Relaxed structures from a DFT study of interstitial Cu at the As core of the 90° Shockley partial in GaAs (F-43m)

They can include metastable forms and reference structures, such as a clean host or a free molecule. Learned potentials proposed many of the starting structures, and made any amorphous part.

The defect in the dipole's cell (As288CuGa288, charge -3), relaxed in r2SCAN:
577
Lattice="19.6274 -19.6999 0.0151 21.968 19.6999 -0.0305 0 0 16.0337" pbc="T T T"
As 20.424 -16.833 0.044
Ga 22.711 -15.996 0.03
As 15.669 -13.552 0.021
As 22.617 -13.538 0.017
Ga 17.987 -12.726 0.02
Ga 24.898 -12.669 0.004
As 10.971 -10.266 0.009
As 17.965 -10.263 0.013
Ga 20.284 -9.441 0.009
As 20.325 -6.984 0.01
Ga 15.702 -6.154 0.004
Ga 22.643 -6.151 0.004
Ga 29.514 -6.177 0.001
Ga 8.602 -6.119 0.012
As 8.515 -3.66 0.018
As 15.829 -3.696 -0.001
As 22.761 -3.698 0.01
Ga 3.837 -2.863 0.026
Ga 18.19 -2.88 0.005
Ga 25.083 -2.857 -0.007
As 18.519 -0.435 0.004
As 25.365 -0.414 -0.005
As 38.282 -0.443 0.035
Ga 20.843 0.408 -0.004
As 35.424 2.825 0.019
As 21.127 2.859 -0.006
Ga 16.632 3.746 -0.008
Ga 37.741 3.684 0.02
As 23.576 6.153 -0.013
Ga 19.003 6.982 -0.01
As 19.032 9.425 -0.011
As 25.946 9.438 -0.016
Ga 21.329 10.257 -0.013
Ga 28.271 10.264 -0.021
As 21.303 12.707 -0.011
As 28.253 12.728 -0.019
Ga 23.601 13.54 -0.011
As 23.51 15.991 -0.005
Ga 18.89 16.795 -0.01
Ga 31.872 -3.036 0.053
As 3.497 -0.412 0.112
Ga 1.162 0.413 0.092
Ga 7.923 0.404 0.06
Ga 13.873 0.62 0.273
As 32.431 -0.654 0.362
Ga 11.636 0.615 1.308
As 34.639 -0.654 1.669
Ga 12.179 -6.061 1.943
As 12.242 -3.576 1.854
As 10.959 2.937 1.896
Ga 8.701 7.032 1.945
As 16.943 -16.894 2.046
Ga 19.241 -16.019 2.048
As 19.145 -13.561 2.025
As 26.045 -13.493 1.991
Ga 14.439 -12.786 2.022
Ga 21.453 -12.725 2.02
As 14.455 -10.293 2.013
As 21.434 -10.268 2.012
As 28.306 -10.237 1.985
Ga 16.787 -9.457 2.019
Ga 30.612 -9.474 1.997
Ga 9.812 -9.4 2.017
Ga 23.739 -9.423 2.009
As 16.836 -6.985 2.023
As 23.781 -6.972 2.007
As 30.606 -7.047 2.002
As 9.831 -6.905 2.012
Ga 32.918 -6.344 2.024
Ga 19.174 -6.166 2.017
Ga 26.09 -6.141 1.997
As 32.911 -3.939 2.041
As 5.049 -3.671 2.031
As 19.301 -3.706 2.025
As 26.195 -3.69 1.998
Ga 35.138 -3.05 1.966
Ga 21.641 -2.866 2.014
Ga 28.512 -2.875 1.998
Ga 14.682 -2.819 1.981
As 21.919 -0.416 2.023
As 28.727 -0.421 1.96
Ga 17.482 0.402 2.029
Ga 24.265 0.424 1.998
Ga 31.026 0.39 2.034
As 31.612 2.802 1.999
As 4.244 2.873 2.011
As 17.705 2.86 1.997
As 24.597 2.873 1.99
Ga 34.053 3.555 1.988
Ga 20.011 3.688 2.001
Ga 26.967 3.682 1.964
Ga 6.492 3.765 1.966
Ga 13.203 3.824 1.965
As 20.125 6.143 1.994
As 34.064 6.061 1.979
As 13.266 6.242 1.99
As 27.063 6.152 1.983
Ga 15.576 6.973 1.988
Ga 22.435 6.977 1.993
Ga 29.41 6.958 1.97
As 15.592 9.402 1.979
As 22.478 9.435 1.992
As 29.452 9.443 1.98
Ga 17.88 10.231 1.991
Ga 24.792 10.267 1.991
As 17.853 12.673 1.987
As 24.776 12.726 1.993
Ga 20.135 13.518 1.99
Ga 27.091 13.568 1.993
As 20.04 15.961 1.994
Ga 22.311 16.81 1.992
As 21.973 19.258 2.022
Ga 7.364 -2.791 2.068
As 15.195 -0.406 2.058
Ga 39.239 0.332 2.139
Ga 4.691 0.427 2.087
As 7.068 -0.334 2.212
As 11.75 -0.363 3.634
Ga 11.195 -2.754 3.914
Ga 9.853 3.812 3.926
As 9.843 6.242 3.938
As 20.442 -16.842 4.031
Ga 22.726 -15.993 4.029
As 15.593 -13.672 4.022
As 22.62 -13.539 4.018
Ga 17.93 -12.793 4.023
Ga 24.911 -12.698 4.009
As 10.969 -10.276 4.02
As 17.941 -10.315 4.016
As 24.883 -10.246 4.007
Ga 20.266 -9.469 4.014
Ga 13.292 -9.412 4.006
Ga 27.181 -9.418 3.994
As 20.324 -7.005 4.013
As 27.205 -6.973 4.002
As 13.32 -6.918 3.984
Ga 22.643 -6.155 4.009
Ga 29.513 -6.184 4.004
Ga 15.674 -6.126 4.023
Ga 8.68 -6.007 4.024
As 36.307 -3.767 3.994
As 15.769 -3.657 4.033
As 22.774 -3.7 4.009
As 29.573 -3.735 4.009
As 8.712 -3.499 4.034
Ga 31.874 -2.962 4.013
Ga 3.806 -2.88 4.022
Ga 18.15 -2.864 4.022
Ga 25.098 -2.856 4.005
As 32.011 -0.487 4.034
As 37.944 -0.471 4.03
As 3.478 -0.425 4.025
As 25.369 -0.405 4.006
Ga 34.349 0.318 3.993
Ga 1.156 0.398 4.015
Ga 14.046 0.393 4.047
Ga 20.812 0.413 4.038
Ga 27.707 0.429 4
As 35.174 2.686 4.003
As 14.275 2.869 3.954
As 21.133 2.863 4.006
As 28.075 2.874 4.003
As 7.572 3.003 3.995
Ga 37.636 3.518 4.002
Ga 16.574 3.675 3.996
Ga 23.467 3.703 3.999
Ga 30.458 3.669 4.003
As 16.68 6.129 3.996
As 30.548 6.14 3.998
As 23.585 6.164 3.997
Ga 32.905 6.924 3.994
Ga 12.135 7.025 3.993
Ga 18.982 6.952 3.998
Ga 25.917 6.99 3.992
As 12.133 9.448 3.992
As 19.019 9.403 3.993
As 25.968 9.46 3.993
Ga 14.457 10.168 3.992
Ga 21.317 10.241 3.996
Ga 28.298 10.304 3.987
As 14.456 12.58 3.989
As 21.29 12.693 3.993
As 28.313 12.787 3.99
Ga 16.707 13.489 3.988
Ga 23.588 13.525 3.994
As 23.486 15.975 3.993
Ga 18.93 16.876 3.993
As 18.476 -0.417 4.084
Ga 8.089 0.618 4.297
Ga 10.32 0.609 5.334
Ga 39.296 0.331 5.884
As 10.939 2.935 5.908
As 16.944 -16.898 6.021
Ga 19.243 -16.023 6.018
As 19.145 -13.563 6.023
As 26.04 -13.495 6.025
Ga 14.436 -12.79 6.017
Ga 21.455 -12.727 6.019
As 14.454 -10.298 6.003
As 21.433 -10.268 6.018
As 28.306 -10.247 5.993
Ga 16.787 -9.467 6.014
Ga 30.607 -9.468 6.006
Ga 9.812 -9.402 6.024
Ga 23.738 -9.422 6.008
As 16.842 -6.998 6.009
As 23.779 -6.97 6.013
As 30.606 -7.044 6.007
As 9.83 -6.908 6.027
Ga 32.922 -6.359 5.989
Ga 19.177 -6.173 6.013
Ga 12.175 -6.063 6.007
Ga 26.09 -6.138 6.008
As 32.927 -3.959 5.966
As 5.02 -3.701 6.017
As 19.308 -3.716 6.009
As 26.193 -3.687 6.015
As 12.229 -3.574 6.006
Ga 35.158 -3.08 6.031
Ga 21.647 -2.875 6.01
Ga 28.508 -2.872 6.015
Ga 7.321 -2.812 6.016
As 21.94 -0.426 6.014
As 28.73 -0.415 6.049
Ga 24.255 0.432 6.001
Ga 31.036 0.41 6.037
As 31.599 2.821 6.024
As 4.233 2.877 6.02
As 17.683 2.856 6.011
As 24.59 2.88 6.011
Ga 34.043 3.554 6.012
Ga 13.228 3.723 5.969
Ga 20.003 3.677 6.008
Ga 26.949 3.703 6.025
Ga 6.493 3.764 6.022
As 20.12 6.137 6.004
As 34.061 6.059 6.012
As 13.254 6.172 5.984
As 27.056 6.168 6.007
Ga 8.703 7.017 5.958
Ga 15.558 6.953 6.001
Ga 22.433 6.969 6.004
Ga 29.397 6.987 6.008
As 15.585 9.389 6.006
As 22.474 9.427 6.001
As 29.445 9.462 6
Ga 17.877 10.219 5.995
Ga 24.788 10.254 6
As 17.857 12.662 5.988
As 24.764 12.711 5.997
Ga 20.139 13.516 5.998
Ga 27.077 13.545 5.991
As 20.049 15.96 5.989
Ga 22.322 16.813 5.998
As 22.038 19.268 5.995
Ga 14.636 -2.789 6.06
As 6.771 -0.401 6.096
Ga 4.494 0.414 6.061
Ga 17.3 0.411 6.083
As 14.909 -0.336 6.203
As 34.68 -0.688 6.299
As 10.208 -0.387 7.637
As 32.508 -0.669 7.651
Ga 31.905 -3.042 7.947
Ga 10.822 -2.777 7.914
Ga 9.867 3.786 7.927
As 20.424 -16.834 8.03
Ga 22.712 -15.996 8.03
As 15.662 -13.561 8.022
As 22.618 -13.538 8.024
Ga 17.982 -12.731 8.026
Ga 24.899 -12.668 8.015
As 10.971 -10.268 8.033
As 17.961 -10.268 8.024
As 24.88 -10.225 8.014
Ga 13.305 -9.44 8.01
Ga 20.282 -9.444 8.022
Ga 27.184 -9.413 7.998
As 13.353 -6.961 7.988
As 20.322 -6.986 8.022
As 27.211 -6.971 8.008
Ga 15.701 -6.155 8.016
Ga 22.64 -6.152 8.019
Ga 29.52 -6.177 8.01
Ga 8.601 -6.118 8.032
As 36.301 -3.839 8.033
As 8.514 -3.66 8.037
As 15.829 -3.697 8.013
As 22.757 -3.699 8.021
As 29.583 -3.735 8.013
Ga 3.836 -2.866 8.036
Ga 18.189 -2.881 8.02
Ga 25.077 -2.858 8.019
As 18.519 -0.436 8.021
As 25.304 -0.408 8.015
As 38.317 -0.445 7.976
Ga 1.159 0.411 8.049
Ga 20.844 0.409 8.018
Ga 27.622 0.417 8.05
Ga 36.023 0.396 8.003
As 35.411 2.803 7.981
As 7.627 2.886 8.002
As 21.128 2.859 8.017
As 28.09 2.859 8.03
As 14.35 3.003 8.007
Ga 16.634 3.746 8.014
Ga 23.463 3.693 8.026
Ga 30.486 3.664 8.043
Ga 37.733 3.675 7.984
As 30.552 6.143 8.017
As 9.837 6.221 7.958
As 16.708 6.18 8.011
As 23.577 6.153 8.014
Ga 32.906 6.934 8.017
Ga 12.134 7.002 7.984
Ga 19.004 6.984 8.007
Ga 25.908 6.974 8.022
As 12.132 9.434 7.989
As 19.031 9.428 8.004
As 25.946 9.437 8.012
Ga 14.44 10.202 8.007
Ga 21.329 10.256 8.006
Ga 28.271 10.262 8.015
As 14.43 12.631 8.01
As 21.301 12.707 8.004
As 28.253 12.727 8.006
Ga 16.723 13.432 8.008
Ga 23.6 13.539 8.003
As 23.508 15.99 8.002
Ga 18.903 16.789 7.994
As 3.494 -0.414 8.107
Ga 7.921 0.403 8.076
Ga 13.875 0.621 8.291
Ga 11.637 0.617 9.326
As 12.243 -3.576 9.87
As 10.958 2.94 9.914
As 16.969 -16.831 10.03
Ga 19.272 -15.998 10.035
As 19.163 -13.541 10.031
As 26.047 -13.489 10.004
Ga 14.471 -12.754 10.033
Ga 21.468 -12.717 10.028
As 14.469 -10.27 10.024
As 21.439 -10.261 10.024
As 28.316 -10.227 9.998
Ga 30.625 -9.453 10.007
Ga 9.813 -9.398 10.041
Ga 16.8 -9.441 10.032
Ga 23.741 -9.423 10.022
As 16.842 -6.973 10.036
As 23.776 -6.975 10.02
As 30.626 -7.022 10.014
As 9.832 -6.903 10.031
Ga 19.179 -6.159 10.031
Ga 32.925 -6.237 10.025
Ga 12.181 -6.061 9.959
Ga 26.083 -6.147 10.012
As 32.909 -3.802 10.042
As 5.046 -3.666 10.048
As 19.304 -3.701 10.039
As 26.188 -3.703 10.011
Ga 35.193 -3.008 10.039
Ga 21.643 -2.864 10.032
Ga 28.498 -2.875 10.023
Ga 14.683 -2.819 9.997
As 28.749 -0.458 9.969
As 21.916 -0.415 10.048
Ga 17.485 0.399 10.049
Ga 39.354 0.421 10.005
As 31.769 2.794 9.969
As 4.237 2.878 10.022
As 17.705 2.857 10.017
As 24.606 2.869 10.032
Ga 34.177 3.563 10.008
Ga 20.009 3.687 10.023
Ga 6.489 3.768 9.979
Ga 13.202 3.827 9.983
As 20.124 6.143 10.012
As 27.068 6.147 10.029
As 34.114 6.069 10.005
As 13.264 6.247 10.009
Ga 8.704 7.04 9.958
Ga 15.573 6.984 10.013
Ga 22.434 6.978 10.017
Ga 29.417 6.951 10.044
As 15.588 9.417 10.013
As 22.478 9.436 10.012
As 29.455 9.44 10.021
Ga 17.885 10.221 10.015
Ga 24.79 10.271 10.014
As 17.865 12.659 10.019
As 24.774 12.731 10.011
Ga 20.142 13.518 10.008
Ga 27.089 13.573 10.014
As 20.048 15.969 10.007
Ga 22.321 16.811 10.003
As 22.032 19.27 10.012
Ga 7.361 -2.787 10.084
As 35.21 -0.541 10.072
As 15.196 -0.407 10.076
Ga 32.877 -0.145 10.075
Ga 4.677 0.431 10.093
Ga 24.261 0.42 10.053
Ga 26.984 3.673 10.059
As 7.057 -0.331 10.226
Cu 30.713 0.723 10.279
As 11.747 -0.362 11.65
Ga 11.195 -2.754 11.931
Ga 9.849 3.819 11.943
As 20.433 -16.825 12.048
Ga 22.724 -15.992 12.045
As 15.687 -13.54 12.037
As 22.618 -13.539 12.034
Ga 18.003 -12.718 12.038
Ga 24.908 -12.706 12.025
As 10.979 -10.277 12.035
As 17.976 -10.26 12.032
As 24.874 -10.259 12.023
Ga 13.301 -9.404 12.021
Ga 20.293 -9.439 12.03
Ga 27.169 -9.44 12.009
As 20.335 -6.983 12.029
As 27.177 -7.009 12.017
As 13.324 -6.911 12
Ga 29.477 -6.231 12.017
Ga 15.68 -6.121 12.039
Ga 22.651 -6.146 12.025
Ga 8.68 -6.003 12.041
As 29.492 -3.821 12.029
As 15.773 -3.654 12.05
As 22.777 -3.696 12.025
Ga 31.751 -2.983 12.045
Ga 3.808 -2.871 12.04
Ga 18.155 -2.862 12.04
Ga 25.099 -2.857 12.025
As 3.477 -0.415 12.046
As 25.397 -0.418 12.037
Ga 1.16 0.422 12.039
As 28.166 2.794 12.035
As 35.459 2.844 12.024
As 14.272 2.87 11.971
As 21.13 2.862 12.027
As 7.566 3.009 12.012
Ga 30.613 3.526 12.033
Ga 16.571 3.674 12.013
Ga 23.465 3.699 12.027
Ga 37.768 3.703 12.014
As 16.679 6.128 12.012
As 30.596 6.055 12.032
As 23.584 6.162 12.019
As 9.843 6.252 11.955
Ga 18.982 6.947 12.017
Ga 32.929 6.921 12.01
Ga 12.135 7.04 12.01
Ga 25.914 6.995 12.019
As 19.022 9.396 12.014
As 12.133 9.467 12.009
As 25.967 9.465 12.014
Ga 14.443 10.227 12.011
Ga 21.317 10.244 12.014
Ga 28.298 10.31 12.013
As 14.435 12.658 12.013
As 21.293 12.698 12.013
As 28.313 12.793 12.011
Ga 16.722 13.473 12.022
Ga 23.589 13.533 12.012
As 23.486 15.986 12.013
Ga 18.917 16.811 12.02
As 36.303 -3.788 12.051
As 8.71 -3.494 12.05
As 18.479 -0.417 12.105
As 38.364 -0.42 12.058
Ga 27.785 0.312 12.082
Ga 14.044 0.393 12.064
Ga 20.815 0.411 12.066
Ga 36.079 0.441 12.079
As 31.454 -0.571 12.151
Ga 8.08 0.622 12.313
Ga 10.315 0.611 13.348
As 10.935 2.938 13.923
As 19.164 -13.541 14.049
As 26.041 -13.491 14.045
Ga 14.495 -12.726 14.04
Ga 21.469 -12.718 14.043
As 14.481 -10.252 14.024
As 21.438 -10.262 14.038
As 28.314 -10.237 14.012
Ga 9.814 -9.402 14.033
Ga 16.811 -9.437 14.035
Ga 23.739 -9.425 14.027
Ga 30.616 -9.444 14.029
As 16.854 -6.976 14.029
As 23.773 -6.977 14.031
As 30.617 -7.017 14.028
As 9.831 -6.908 14.041
Ga 19.189 -6.161 14.033
Ga 26.08 -6.154 14.025
Ga 32.919 -6.247 14.029
Ga 12.177 -6.064 14.024
As 32.899 -3.822 14.025
As 5.018 -3.693 14.036
As 19.316 -3.707 14.029
As 26.177 -3.715 14.032
As 12.23 -3.574 14.022
Ga 21.656 -2.871 14.029
Ga 35.134 -2.926 14.015
Ga 7.321 -2.807 14.034
Ga 28.463 -2.836 14.019
As 29.011 -0.485 14.035
As 34.956 -0.462 13.972
As 21.957 -0.424 14.038
Ga 24.282 0.418 14.023
As 4.225 2.882 14.044
As 17.678 2.852 14.025
As 24.612 2.87 14.019
Ga 34.218 3.65 14.038
Ga 13.225 3.726 13.984
Ga 19.996 3.675 14.024
Ga 26.988 3.68 13.999
Ga 6.489 3.768 14.042
As 20.117 6.134 14.022
As 34.143 6.126 14.016
As 13.251 6.177 13.999
As 27.068 6.152 14.012
Ga 8.705 7.025 13.978
Ga 15.554 6.962 14.01
Ga 22.428 6.971 14.018
Ga 29.416 6.957 14.002
As 15.58 9.402 14.008
As 22.473 9.429 14.017
As 29.454 9.443 14.009
Ga 17.88 10.212 14.014
Ga 24.785 10.262 14.014
As 17.867 12.652 14.014
As 24.764 12.719 14.014
Ga 20.144 13.519 14.019
Ga 27.076 13.555 14.008
As 20.058 15.972 14.024
Ga 22.332 16.819 14.028
As 16.971 -16.831 14.069
Ga 19.273 -15.999 14.062
Ga 14.637 -2.79 14.078
As 6.765 -0.396 14.117
Ga 32.615 0.325 14.096
Ga 4.485 0.419 14.09
Ga 17.297 0.408 14.1
Ga 39.399 0.425 14.083
As 31.902 2.75 14.056
As 22.09 19.283 14.052
As 14.907 -0.337 14.22
As 10.208 -0.387 15.651
Ga 10.822 -2.777 15.929
Ga 27.727 0.358 15.907
Ga 9.867 3.786 15.944
As 24.878 -10.227 16.034
Ga 13.307 -9.438 16.032
Ga 27.182 -9.415 16.017
As 13.354 -6.959 16.009
As 27.208 -6.975 16.027
As 36.278 -3.807 15.996
As 29.557 -3.739 16.021
Ga 35.984 0.402 15.966
As 28.119 2.824 15.996
As 7.627 2.887 16.019
As 14.348 3.002 16.021
Ga 30.528 3.593 15.982
Ga 23.463 3.693 16.016
As 30.574 6.093 15.995
As 9.837 6.221 15.977
As 16.707 6.179 16.017
Ga 32.913 6.938 16.007
Ga 12.134 7.004 16.002
Ga 25.906 6.975 16.013
As 12.131 9.436 16.009
Ga 14.44 10.202 16.011
As 14.427 12.63 16.012
Ga 16.711 13.458 16.005
